Relaxed structures from a DFT study of Zn on Ru's site at the coherent twin boundary on (111) in Ru (Fm-3m)

They can include metastable forms and reference structures, such as a clean host or a free molecule. Learned potentials proposed many of the starting structures, and made any amorphous part.

A guest at one site (Ru191Zn), relaxed in r2SCAN:
192
Lattice="8.0305 -4.6364 0 0 9.2729 0 0 0 34.8831" pbc="T T T"
Ru 4.013 -2.316 0.038
Ru 6.695 -2.318 0.038
Ru -0.001 0 0.043
Ru 2.677 -0.001 0.037
Ru 5.354 0 0.043
Ru 1.338 2.319 0.037
Ru 4.016 2.319 0.037
Ru 6.689 2.319 0.038
Ru 0.001 4.634 0.038
Ru 2.677 4.637 0.043
Ru 5.353 4.634 0.038
Ru 1.34 6.957 0.038
Ru 5.354 -3.091 2.241
Ru 8.027 -3.091 2.226
Ru 4.017 -0.776 2.226
Ru 6.683 -0.768 2.222
Ru 2.677 1.545 2.227
Ru 5.357 1.546 2.226
Ru 1.337 3.866 2.226
Ru 4.017 3.866 2.226
Ru 6.701 3.869 2.222
Ru 0 6.182 2.241
Ru 2.677 6.172 2.222
Ru 1.337 8.497 2.226
Ru 5.359 -1.552 4.39
Ru 2.677 -1.532 4.425
Ru 1.346 0.777 4.394
Ru 4.008 0.777 4.394
Ru 6.7 0.771 4.39
Ru 0.012 3.084 4.425
Ru 2.677 3.083 4.394
Ru 5.342 3.084 4.425
Ru 8.025 3.085 4.39
Ru 1.336 5.417 4.39
Ru 4.018 5.417 4.39
Ru 6.684 5.407 4.39
Ru 6.698 -2.314 6.626
Ru 0.006 0.003 6.63
Ru 2.677 -0.039 6.562
Ru 5.348 0.003 6.63
Ru 8.03 -0.008 6.626
Ru 1.304 2.338 6.562
Ru 4.049 2.338 6.562
Ru 6.686 2.323 6.626
Ru 2.677 4.63 6.63
Ru 5.355 4.629 6.626
Ru 1.346 6.958 6.626
Ru 4.008 6.958 6.626
Ru 5.354 -3.091 8.762
Ru 1.333 -0.77 8.762
Ru 4.021 -0.77 8.762
Ru 6.692 -0.773 8.762
Ru -0.001 1.54 8.762
Zn 2.677 1.545 8.762
Ru 5.354 1.54 8.762
Ru 1.343 3.867 8.762
Ru 4.011 3.867 8.762
Ru 6.692 3.864 8.762
Ru 0 6.182 8.762
Ru 2.677 6.182 8.762
Ru 6.698 -2.314 10.897
Ru 0.006 0.003 10.893
Ru 5.348 0.003 10.893
Ru 8.03 -0.008 10.897
Ru 6.686 2.323 10.897
Ru 2.677 4.63 10.893
Ru 5.355 4.629 10.897
Ru 1.346 6.958 10.897
Ru 4.008 6.958 10.897
Ru 2.677 -0.039 10.961
Ru 1.304 2.338 10.961
Ru 4.049 2.338 10.961
Ru 5.359 -1.552 13.133
Ru 2.677 -1.532 13.099
Ru 1.346 0.777 13.129
Ru 4.008 0.777 13.129
Ru 6.7 0.771 13.133
Ru 0.012 3.084 13.099
Ru 2.677 3.083 13.129
Ru 5.342 3.084 13.099
Ru 8.025 3.085 13.133
Ru 1.336 5.417 13.133
Ru 4.018 5.417 13.133
Ru 6.684 5.407 13.133
Ru 5.354 -3.091 15.283
Ru 8.027 -3.091 15.297
Ru 4.017 -0.776 15.297
Ru 6.683 -0.768 15.301
Ru 2.677 1.545 15.297
Ru 5.357 1.546 15.297
Ru 1.337 3.866 15.297
Ru 4.017 3.866 15.297
Ru 6.701 3.869 15.301
Ru 0 6.182 15.283
Ru 2.677 6.172 15.301
Ru 1.337 8.497 15.297
Ru 4.013 -2.316 17.486
Ru 6.695 -2.318 17.486
Ru -0.001 0 17.48
Ru 2.677 -0.001 17.487
Ru 5.354 0 17.48
Ru 1.338 2.319 17.487
Ru 4.016 2.319 17.487
Ru 6.689 2.319 17.486
Ru 0.001 4.634 17.486
Ru 2.677 4.637 17.48
Ru 5.353 4.634 17.486
Ru 1.34 6.957 17.486
Ru 6.692 -3.863 19.677
Ru 5.353 -1.546 19.677
Ru 8.03 -1.545 19.673
Ru 1.338 0.773 19.673
Ru 4.015 0.773 19.673
Ru 6.692 0.773 19.677
Ru 2.677 3.091 19.673
Ru 5.355 3.091 19.673
Ru 1.338 5.409 19.677
Ru 4.016 5.409 19.677
Ru 0 7.727 19.677
Ru 2.677 7.726 19.673
Ru 5.354 -3.091 21.839
Ru 1.339 -0.772 21.841
Ru 4.015 -0.772 21.841
Ru 6.692 -0.772 21.84
Ru 0 1.546 21.841
Ru 2.677 1.545 21.847
Ru 5.353 1.546 21.841
Ru 1.338 3.863 21.841
Ru 4.015 3.863 21.841
Ru 6.693 3.864 21.84
Ru 0 6.182 21.839
Ru 2.677 6.181 21.84
Ru 4.016 -2.319 24.066
Ru 6.691 -2.319 24.066
Ru 0 0 24.066
Ru 2.677 0.001 24.065
Ru 5.354 0 24.066
Ru 1.34 2.318 24.065
Ru 4.014 2.318 24.065
Ru 6.693 2.318 24.066
Ru 0 4.638 24.066
Ru 2.677 4.637 24.066
Ru 5.354 4.638 24.066
Ru 1.337 6.954 24.066
Ru 6.693 -3.864 26.203
Ru 2.677 -1.546 26.203
Ru 5.354 -1.545 26.203
Ru 1.338 0.773 26.203
Ru 4.016 0.773 26.203
Ru 6.692 0.773 26.203
Ru 0 3.091 26.203
Ru 2.677 3.091 26.203
Ru 5.354 3.091 26.203
Ru 1.339 5.409 26.203
Ru 4.015 5.409 26.203
Ru 0 7.728 26.203
Ru 4.016 -2.319 28.34
Ru 6.691 -2.319 28.34
Ru 0 0 28.34
Ru 2.677 0.001 28.341
Ru 5.354 0 28.34
Ru 1.34 2.318 28.341
Ru 4.014 2.318 28.341
Ru 6.693 2.318 28.34
Ru 0 4.638 28.34
Ru 2.677 4.637 28.34
Ru 5.354 4.638 28.34
Ru 1.337 6.954 28.34
Ru 5.354 -3.091 30.567
Ru 1.339 -0.772 30.565
Ru 4.015 -0.772 30.565
Ru 6.692 -0.772 30.566
Ru 0 1.546 30.565
Ru 2.677 1.545 30.56
Ru 5.353 1.546 30.565
Ru 1.338 3.863 30.565
Ru 4.015 3.863 30.565
Ru 6.693 3.864 30.566
Ru 0 6.182 30.567
Ru 2.677 6.181 30.566
Ru 6.692 -3.863 32.73
Ru 5.353 -1.546 32.73
Ru 8.03 -1.545 32.733
Ru 1.338 0.773 32.734
Ru 4.015 0.773 32.734
Ru 6.692 0.773 32.73
Ru 2.677 3.091 32.734
Ru 5.355 3.091 32.733
Ru 1.338 5.409 32.73
Ru 4.016 5.409 32.73
Ru 0 7.727 32.73
Ru 2.677 7.726 32.733

A guest at one site (Ru191Zn), relaxed in r2SCAN:
192
Lattice="8.0305 -4.6364 0 0 9.2729 0 0 0 34.8831" pbc="T T T"
Ru 4.011 -2.316 0.034
Ru 6.692 -2.315 0.037
Ru 0 0 0.038
Ru 2.679 -0.002 0.037
Ru 1.338 2.321 0.037
Ru 4.02 2.321 0.034
Ru 6.69 2.317 0.037
Ru 0 4.631 0.034
Ru 5.351 4.635 0.037
Ru 1.341 6.953 0.037
Ru 5.354 0 0.051
Ru 2.677 4.636 0.051
Ru 1.335 -0.771 2.228
Ru 4.021 -0.772 2.226
Ru 6.689 -0.768 2.226
Ru 0 1.541 2.228
Ru 5.351 1.54 2.226
Ru 1.342 3.868 2.226
Ru 4.01 3.864 2.226
Ru 6.696 3.866 2.228
Ru 2.679 6.177 2.226
Ru 5.36 -3.095 2.251
Ru 2.67 1.542 2.251
Ru 0 6.189 2.251
Ru 6.67 -3.851 4.368
Ru 5.355 -1.555 4.396
Ru 2.665 -1.539 4.411
Ru 1.36 0.785 4.368
Ru 4.006 0.776 4.396
Ru 6.699 0.779 4.396
Ru 0 3.077 4.411
Ru 2.675 3.082 4.396
Ru 5.365 3.098 4.411
Ru 1.331 5.415 4.396
Ru 4.024 5.412 4.396
Ru 0 7.702 4.368
Ru 4.013 -2.317 6.629
Ru 6.678 -2.276 6.62
Zn 0 0 6.554
Ru 2.72 -0.009 6.62
Ru 5.354 0 6.632
Ru 4.018 2.32 6.629
Ru 6.663 2.285 6.62
Ru 1.352 2.36 6.62
Ru 0 4.634 6.629
Ru 2.677 4.636 6.632
Ru 5.31 4.627 6.62
Ru 1.368 6.922 6.62
Ru 5.36 -3.095 8.757
Ru 1.325 -0.765 8.777
Ru 4.017 -0.774 8.768
Ru 6.692 -0.771 8.768
Ru 0 1.53 8.777
Ru 2.67 1.542 8.757
Ru 5.352 1.545 8.768
Ru 1.338 3.865 8.768
Ru 4.014 3.863 8.768
Ru 6.705 3.871 8.777
Ru 0 6.19 8.757
Ru 2.678 6.181 8.768
Ru 4.015 -2.318 10.89
Ru 6.707 -2.307 10.905
Ru 0 0 10.908
Ru 2.679 -0.018 10.905
Ru 5.354 0 10.903
Ru 1.324 2.329 10.905
Ru 4.016 2.319 10.89
Ru 6.675 2.326 10.905
Ru 0 4.636 10.89
Ru 2.677 4.636 10.903
Ru 5.352 4.618 10.905
Ru 1.355 6.962 10.905
Ru 6.686 -3.86 13.131
Ru 2.674 -1.544 13.121
Ru 5.356 -1.55 13.126
Ru 1.344 0.776 13.131
Ru 4.011 0.773 13.126
Ru 6.695 0.776 13.126
Ru 0 3.088 13.121
Ru 2.675 3.087 13.126
Ru 5.356 3.093 13.121
Ru 1.336 5.413 13.126
Ru 4.02 5.41 13.126
Ru 0 7.721 13.131
Ru 5.352 -3.09 15.293
Ru 1.338 -0.773 15.292
Ru 4.015 -0.772 15.295
Ru 6.692 -0.774 15.295
Ru 0 1.545 15.292
Ru 2.678 1.546 15.293
Ru 5.355 1.546 15.295
Ru 1.339 3.863 15.295
Ru 4.016 3.865 15.295
Ru 6.692 3.864 15.292
Ru 0 6.181 15.293
Ru 2.676 6.182 15.295
Ru 4.016 -2.319 17.484
Ru 6.691 -2.318 17.483
Ru 0 0 17.482
Ru 2.677 0.001 17.483
Ru 5.354 0 17.483
Ru 1.339 2.318 17.483
Ru 4.015 2.318 17.484
Ru 6.692 2.317 17.483
Ru 0 4.637 17.484
Ru 2.677 4.636 17.483
Ru 5.353 4.637 17.483
Ru 1.338 6.954 17.483
Ru 6.693 -3.864 19.674
Ru 2.676 -1.545 19.675
Ru 5.354 -1.546 19.675
Ru 1.338 0.772 19.674
Ru 4.015 0.773 19.675
Ru 6.692 0.773 19.675
Ru 0 3.09 19.675
Ru 2.677 3.091 19.675
Ru 5.354 3.091 19.675
Ru 1.338 5.409 19.675
Ru 4.016 5.409 19.675
Ru 0 7.728 19.674
Ru 5.354 -3.091 21.84
Ru 1.339 -0.773 21.84
Ru 4.015 -0.773 21.84
Ru 6.692 -0.773 21.84
Ru 0 1.547 21.84
Ru 2.676 1.545 21.84
Ru 5.354 1.546 21.84
Ru 1.338 3.864 21.84
Ru 4.015 3.864 21.84
Ru 6.691 3.863 21.84
Ru 0 6.182 21.84
Ru 2.677 6.182 21.84
Ru 4.016 -2.319 24.066
Ru 6.692 -2.319 24.066
Ru 0 0 24.066
Ru 2.676 0.001 24.066
Ru 5.354 0 24.065
Ru 1.339 2.318 24.066
Ru 4.014 2.318 24.066
Ru 6.693 2.318 24.066
Ru 0 4.637 24.066
Ru 2.677 4.636 24.065
Ru 5.354 4.637 24.066
Ru 1.338 6.955 24.066
Ru 6.692 -3.864 26.203
Ru 2.677 -1.545 26.203
Ru 5.354 -1.545 26.203
Ru 1.338 0.773 26.203
Ru 4.016 0.773 26.203
Ru 6.692 0.772 26.203
Ru 0 3.091 26.203
Ru 2.677 3.091 26.203
Ru 5.354 3.091 26.203
Ru 1.339 5.409 26.203
Ru 4.015 5.409 26.203
Ru 0 7.727 26.203
Ru 4.015 -2.318 28.34
Ru 6.692 -2.319 28.34
Ru 0 0 28.339
Ru 2.677 0 28.34
Ru 5.354 0 28.341
Ru 1.339 2.318 28.34
Ru 4.015 2.318 28.34
Ru 6.693 2.318 28.34
Ru 0 4.637 28.34
Ru 2.677 4.636 28.341
Ru 5.354 4.637 28.34
Ru 1.338 6.955 28.34
Ru 5.353 -3.09 30.568
Ru 1.339 -0.773 30.567
Ru 4.015 -0.772 30.566
Ru 6.692 -0.773 30.566
Ru 0 1.546 30.567
Ru 2.678 1.546 30.568
Ru 5.354 1.545 30.566
Ru 1.339 3.864 30.566
Ru 4.015 3.864 30.566
Ru 6.692 3.863 30.567
Ru 0 6.181 30.568
Ru 2.677 6.182 30.566
Ru 6.691 -3.863 32.73
Ru 2.676 -1.545 32.735
Ru 5.354 -1.548 32.731
Ru 1.339 0.773 32.73
Ru 4.013 0.773 32.731
Ru 6.694 0.774 32.731
Ru 0 3.09 32.735
Ru 2.676 3.089 32.731
Ru 5.355 3.092 32.735
Ru 1.337 5.411 32.731
Ru 4.017 5.41 32.731
Ru 0 7.727 32.73

A guest at one site (Ru191Zn), relaxed in r2SCAN:
192
Lattice="8.0305 -4.6364 0 0 9.2729 0 0 0 34.8831" pbc="T T T"
Ru 0.005 0.003 0.038
Ru 2.672 0.003 0.038
Ru 5.363 -0.001 0.033
Ru 8.027 0.008 0.033
Ru 1.338 2.313 0.038
Ru 6.687 2.311 0.033
Ru 2.681 4.644 0.033
Ru 5.345 4.636 0.033
Ru 4.02 6.947 0.033
Ru 6.702 -2.324 0.063
Ru 4.006 2.313 0.063
Ru 1.338 6.966 0.063
Ru 5.36 -3.086 2.228
Ru 8.011 -3.079 2.196
Ru 4.001 -0.765 2.248
Ru 6.691 -0.78 2.228
Ru 2.697 1.557 2.196
Ru 5.347 1.55 2.228
Ru 1.338 3.848 2.248
Ru 4.016 3.856 2.228
Ru 6.706 3.872 2.248
Ru 0.007 6.185 2.228
Ru 2.67 6.185 2.228
Ru 1.338 8.477 2.196
Ru 5.354 -1.546 4.398
Ru 8.009 -1.512 4.4
Zn 1.338 0.773 4.421
Ru 4.055 0.775 4.4
Ru 6.692 0.773 4.393
Ru 2.699 3.124 4.4
Ru 5.354 3.091 4.398
Ru 8.013 3.055 4.4
Ru 1.338 5.409 4.398
Ru 4.015 5.409 4.393
Ru 6.652 5.412 4.4
Ru 2.695 7.692 4.4
Ru 4.013 -2.302 6.627
Ru 6.704 -2.325 6.618
Ru 5.339 -0.006 6.627
Ru 4.003 2.311 6.618
Ru 6.694 2.334 6.627
Ru 0.013 4.627 6.627
Ru 2.664 4.627 6.627
Ru 5.368 4.63 6.627
Ru 1.338 6.969 6.618
Ru 2.706 -0.017 6.652
Ru 1.338 2.352 6.652
Ru 8.002 4.62 6.652
Ru 5.353 -3.089 8.764
Ru 1.338 -0.774 8.764
Ru 4.013 -0.771 8.753
Ru 6.69 -0.773 8.764
Ru -0.001 1.546 8.764
Ru 2.678 1.546 8.764
Ru 5.355 1.548 8.764
Ru 1.338 3.861 8.753
Ru 4.017 3.863 8.764
Ru 6.695 3.865 8.753
Ru 0.001 6.18 8.764
Ru 2.675 6.18 8.764
Ru 6.693 -2.319 10.893
Ru 0.003 0.002 10.907
Ru 2.674 0.002 10.907
Ru 5.354 0.005 10.9
Ru 8.026 -0.002 10.9
Ru 1.338 2.315 10.907
Ru 4.014 2.318 10.893
Ru 6.696 2.315 10.9
Ru 2.681 4.634 10.9
Ru 5.353 4.641 10.9
Ru 1.338 6.956 10.893
Ru 4.011 6.952 10.9
Ru 2.679 -1.545 13.127
Ru 5.352 -1.544 13.128
Ru 1.338 0.773 13.124
Ru 4.016 0.771 13.127
Ru 6.692 0.773 13.123
Ru 0.001 3.092 13.127
Ru 2.675 3.092 13.127
Ru 5.356 3.092 13.128
Ru 8.028 3.091 13.127
Ru 1.338 5.407 13.128
Ru 4.015 5.409 13.123
Ru 6.692 5.407 13.127
Ru 5.354 -3.091 15.292
Ru 8.03 -3.09 15.293
Ru 4.015 -0.773 15.289
Ru 6.692 -0.773 15.292
Ru 2.678 1.546 15.293
Ru 5.353 1.546 15.292
Ru 1.338 3.864 15.289
Ru 4.015 3.863 15.292
Ru 6.692 3.864 15.289
Ru 0 6.182 15.292
Ru 2.676 6.182 15.292
Ru 1.338 8.499 15.293
Ru 4.015 -2.319 17.483
Ru 6.692 -2.318 17.482
Ru 0.001 0 17.483
Ru 2.676 0 17.483
Ru 5.354 0.001 17.483
Ru 1.338 2.318 17.483
Ru 4.015 2.318 17.482
Ru 6.693 2.318 17.483
Ru -0.001 4.636 17.483
Ru 2.677 4.636 17.483
Ru 5.354 4.637 17.483
Ru 1.338 6.954 17.482
Ru 6.692 -3.864 19.673
Ru 2.677 -1.546 19.673
Ru 5.354 -1.545 19.674
Ru 1.338 0.773 19.673
Ru 4.016 0.772 19.673
Ru 6.692 0.773 19.673
Ru 0 3.091 19.673
Ru 2.677 3.091 19.673
Ru 5.354 3.091 19.674
Ru 1.338 5.409 19.674
Ru 4.015 5.409 19.673
Ru 0 7.727 19.673
Ru 5.354 -3.091 21.839
Ru 1.338 -0.773 21.839
Ru 4.015 -0.773 21.839
Ru 6.692 -0.773 21.839
Ru 0 1.545 21.839
Ru 2.677 1.545 21.839
Ru 5.353 1.546 21.839
Ru 1.338 3.864 21.839
Ru 4.015 3.863 21.839
Ru 6.692 3.864 21.839
Ru 0 6.182 21.839
Ru 2.676 6.182 21.839
Ru 4.015 -2.318 24.065
Ru 6.692 -2.318 24.065
Ru 0 0 24.065
Ru 2.677 0 24.065
Ru 5.354 0 24.065
Ru 1.338 2.318 24.065
Ru 4.016 2.318 24.065
Ru 6.692 2.318 24.065
Ru 0 4.636 24.065
Ru 2.677 4.636 24.065
Ru 5.354 4.637 24.065
Ru 1.338 6.954 24.065
Ru 6.692 -3.863 26.202
Ru 2.676 -1.546 26.202
Ru 5.354 -1.546 26.203
Ru 1.338 0.773 26.2
Ru 4.015 0.773 26.202
Ru 6.692 0.773 26.202
Ru 0 3.091 26.202
Ru 2.677 3.091 26.202
Ru 5.353 3.091 26.203
Ru 1.338 5.41 26.203
Ru 4.015 5.409 26.202
Ru 0 7.727 26.202
Ru 4.015 -2.318 28.339
Ru 6.691 -2.317 28.342
Ru 2.678 -0.001 28.341
Ru 5.354 0 28.339
Ru 1.338 2.319 28.341
Ru 4.017 2.319 28.342
Ru 6.692 2.318 28.339
Ru 0 4.636 28.339
Ru 2.677 4.636 28.339
Ru 5.354 4.636 28.339
Ru 8.03 4.636 28.341
Ru 1.338 6.953 28.342
Ru 5.355 -3.09 30.565
Ru 1.338 -0.773 30.563
Ru 4.014 -0.772 30.57
Ru 6.692 -0.775 30.565
Ru 0 1.545 30.563
Ru 2.677 1.545 30.563
Ru 5.352 1.546 30.565
Ru 1.338 3.863 30.57
Ru 4.015 3.862 30.565
Ru 6.693 3.864 30.57
Ru 0.001 6.183 30.565
Ru 2.675 6.183 30.565
Ru 2.679 -1.546 32.73
Ru 5.348 -1.542 32.725
Ru 1.338 0.773 32.729
Ru 4.017 0.771 32.73
Ru 6.692 0.773 32.744
Ru 0 3.093 32.73
Ru 2.677 3.093 32.73
Ru 5.359 3.094 32.725
Ru 8.029 3.09 32.73
Ru 1.338 5.403 32.725
Ru 4.015 5.409 32.744
Ru 6.69 5.408 32.73

A guest at one site (Ru191Zn), relaxed in r2SCAN:
192
Lattice="8.0305 -4.6364 0 0 9.2729 0 0 0 34.8831" pbc="T T T"
Ru 4.009 -2.313 0.038
Ru 6.7 -2.316 0.038
Ru 0.011 0.007 0.05
Ru 2.677 -0.025 0.009
Ru 5.342 0.007 0.05
Ru 1.317 2.33 0.009
Ru 4.037 2.33 0.009
Ru 6.684 2.321 0.038
Ru 0.002 4.628 0.038
Ru 2.677 4.623 0.05
Ru 5.352 4.628 0.038
Ru 1.345 6.96 0.038
Ru 5.354 -3.091 2.23
Ru 7.992 -3.091 2.232
Ru 4.035 -0.806 2.232
Ru 6.692 -0.773 2.233
Zn 2.677 1.545 2.223
Ru 5.392 1.545 2.232
Ru 1.32 3.897 2.232
Ru 4.034 3.897 2.232
Ru 6.693 3.864 2.233
Ru 0 6.182 2.23
Ru 2.677 6.181 2.233
Ru 1.319 8.467 2.232
Ru 6.7 -3.868 4.402
Ru 2.677 -1.533 4.384
Ru 5.353 -1.537 4.402
Ru 1.321 0.763 4.435
Ru 4.033 0.763 4.435
Ru 6.684 0.769 4.402
Ru 0.01 3.085 4.384
Ru 2.677 3.111 4.435
Ru 5.343 3.085 4.384
Ru 1.346 5.404 4.402
Ru 4.008 5.404 4.402
Ru 0.001 7.736 4.402
Ru 6.682 -2.32 6.631
Ru 0.011 0.006 6.598
Ru 2.677 0.006 6.628
Ru 5.343 0.006 6.598
Ru 8.027 0.009 6.631
Ru 1.344 2.315 6.628
Ru 4.01 2.315 6.628
Ru 6.702 2.317 6.631
Ru 2.677 4.624 6.598
Ru 5.358 4.646 6.631
Ru 1.332 6.947 6.631
Ru 4.021 6.947 6.631
Ru 5.354 -3.091 8.756
Ru 8.03 -3.093 8.764
Ru 4.017 -0.773 8.764
Ru 6.693 -0.773 8.766
Ru 2.677 1.545 8.766
Ru 5.355 1.544 8.764
Ru 1.339 3.865 8.764
Ru 4.014 3.865 8.764
Ru 6.691 3.863 8.766
Ru 0 6.182 8.756
Ru 2.677 6.183 8.766
Ru 1.337 8.5 8.764
Ru 4.012 -2.315 10.904
Ru 6.697 -2.317 10.904
Ru 2.677 -0.004 10.901
Ru 5.355 -0.001 10.896
Ru 1.335 2.32 10.901
Ru 4.019 2.32 10.901
Ru 6.688 2.32 10.904
Ru 0.001 4.632 10.904
Ru 2.677 4.638 10.896
Ru 5.353 4.632 10.904
Ru 8.029 4.636 10.896
Ru 1.342 6.958 10.904
Ru 6.691 -3.863 13.126
Ru 2.677 -1.545 13.123
Ru 5.353 -1.547 13.126
Ru 1.34 0.774 13.126
Ru 4.014 0.774 13.126
Ru 6.693 0.774 13.126
Ru 0 3.091 13.123
Ru 2.677 3.089 13.126
Ru 5.353 3.091 13.123
Ru 1.337 5.41 13.126
Ru 4.017 5.41 13.126
Ru 0 7.726 13.126
Ru 5.354 -3.091 15.29
Ru 1.338 -0.772 15.293
Ru 4.016 -0.772 15.293
Ru 6.692 -0.773 15.293
Ru 0 1.545 15.293
Ru 2.677 1.545 15.289
Ru 5.354 1.545 15.293
Ru 1.339 3.864 15.293
Ru 4.015 3.864 15.293
Ru 6.692 3.864 15.293
Ru 0 6.182 15.29
Ru 2.677 6.182 15.293
Ru 4.015 -2.318 17.483
Ru 6.692 -2.318 17.483
Ru 0 0 17.482
Ru 2.677 0 17.483
Ru 5.354 0 17.482
Ru 1.339 2.318 17.483
Ru 4.015 2.318 17.483
Ru 6.692 2.318 17.483
Ru 0 4.636 17.483
Ru 2.677 4.637 17.482
Ru 5.354 4.636 17.483
Ru 1.338 6.955 17.483
Ru 6.692 -3.864 19.673
Ru 2.677 -1.546 19.674
Ru 5.354 -1.545 19.673
Ru 1.338 0.773 19.673
Ru 4.015 0.773 19.673
Ru 6.692 0.773 19.673
Ru 0 3.091 19.674
Ru 2.677 3.091 19.673
Ru 5.354 3.091 19.674
Ru 1.339 5.409 19.673
Ru 4.015 5.409 19.673
Ru 0 7.728 19.673
Ru 5.354 -3.091 21.84
Ru 1.339 -0.773 21.839
Ru 4.015 -0.773 21.839
Ru 6.692 -0.773 21.839
Ru 0 1.546 21.839
Ru 2.677 1.545 21.84
Ru 5.354 1.546 21.839
Ru 1.338 3.863 21.839
Ru 4.016 3.863 21.839
Ru 6.692 3.864 21.839
Ru 0 6.182 21.84
Ru 2.677 6.182 21.839
Ru 4.016 -2.319 24.064
Ru 6.691 -2.319 24.064
Ru 0 0 24.065
Ru 2.677 0.001 24.065
Ru 5.353 0 24.065
Ru 1.339 2.318 24.065
Ru 4.014 2.318 24.065
Ru 6.693 2.318 24.064
Ru 0 4.637 24.064
Ru 2.677 4.636 24.065
Ru 5.354 4.637 24.064
Ru 1.338 6.954 24.064
Ru 6.693 -3.864 26.202
Ru 2.677 -1.546 26.204
Ru 5.353 -1.545 26.202
Ru 1.338 0.773 26.204
Ru 4.015 0.773 26.204
Ru 6.692 0.773 26.202
Ru 0 3.091 26.204
Ru 2.677 3.091 26.204
Ru 5.354 3.091 26.204
Ru 1.339 5.409 26.202
Ru 4.015 5.409 26.202
Ru 0 7.728 26.202
Ru 4.013 -2.316 28.339
Ru 6.695 -2.317 28.339
Ru 0 0 28.345
Ru 2.677 -0.002 28.339
Ru 5.354 0 28.345
Ru 1.337 2.319 28.339
Ru 4.017 2.319 28.339
Ru 6.689 2.319 28.339
Ru 0.001 4.634 28.339
Ru 2.677 4.636 28.345
Ru 5.353 4.634 28.339
Ru 1.341 6.957 28.339
Ru 5.354 -3.091 30.575
Ru 8.029 -3.092 30.563
Ru 4.017 -0.774 30.563
Ru 6.688 -0.77 30.56
Ru 2.677 1.545 30.563
Ru 5.355 1.545 30.563
Ru 1.338 3.866 30.563
Ru 4.015 3.866 30.563
Ru 6.696 3.866 30.56
Ru 0 6.182 30.575
Ru 2.677 6.177 30.56
Ru 1.337 8.499 30.563
Ru 5.358 -1.551 32.728
Ru 1.343 0.775 32.73
Ru 4.011 0.775 32.73
Ru 6.699 0.772 32.728
Ru 2.677 3.086 32.73
Ru 8.027 3.085 32.728
Ru 1.335 5.416 32.728
Ru 4.019 5.416 32.728
Ru 6.685 5.409 32.728
Ru 2.677 -1.533 32.754
Ru 0.011 3.085 32.754
Ru 5.343 3.085 32.754
